Crystal record: BeCd3TeS3 (R3m)

BeCd3TeS3 was derived from BeHg3Te4 (P-43m; itself a constructed crystal) by replacing 75% of the Te by S in an ordered pattern, then replacing Hg by Cd.

Method
Structure relaxed by HSE06 in our DFT code. Also run on that structure: G0W0@r2SCAN (VASP). Relaxed separately: r2SCAN (our DFT code).

Computing times, on virtual CPUs of a shared AMD EPYC server
Method | k-points | One run
HSE06 (our DFT code) | 5×5×5 | 72 s on 4 CPUs
r2SCAN (our DFT code) | 5×5×5 | 52 s on 1 CPU
r2SCAN+D4 (VASP) | 5×5×5 | not given
HSE12 (our DFT code) | 3×3×3 | 82 s on 1 CPU
G0W0@r2SCAN (VASP) | 3×3×3 | not given
evGW0@r2SCAN (VASP) | 2×2×2 | not given
One run is the wall time to compute the 8-atom cell from scratch, at fixed geometry with those k-points, plus any analysis of its bands, orbitals and charges, which differs between methods. Semilocal runs correct the energies, forces and stresses of HSE12 (our DFT code) for a coarse k-mesh, and a single run's time leaves them out.

The G0W0@r2SCAN gap is rough, as its basis and k-mesh aren't fully converged. Spin-orbit coupling is left out of the properties listed below, though the crystal holds Te. The formation energy's elemental references include the S8 molecule.

Properties
Method | Band gap (eV) | Formation energy (eV/atom) | Volume per atom (Å³) | Harmonic-mean electron mass (m_e)
HSE06 | 2.05 | −0.723 | 24.34 | n/a
G0W0@r2SCAN | 2.26 | n/a | n/a | n/a
r2SCAN | 1.56 | −0.751 | 24.33 | 0.193

In HSE06 the gap is direct. The self-consistent evGW0@r2SCAN in the program VASP gives a band gap of 2.28 eV. GAM in the program VASP disagrees on the formation energy, giving −0.385 eV/atom. All-electron LDA in the program FLEUR disagrees on the band gap, giving 0.97 eV.

Stability
At 0 K, HSE06 finds no imaginary vibration at the zone centre.

Structure
Trigonal, R3m (No. 160, hexagonal axes), with a = 8.118 Å, c = 10.234 Å
Be 3a (0, 0, 0.0209)
S 9b (0.1477, 0.2955, 0.0766)
Te 3a (0, 0, 0.7791)
Cd 9b (0.1597, 0.3194, 0.3234)

Be has 3 S at 2.15 and 1 Te at 2.47 Å; Cd has 3 S at 2.53 to 2.60 and 1 Te at 2.74 Å.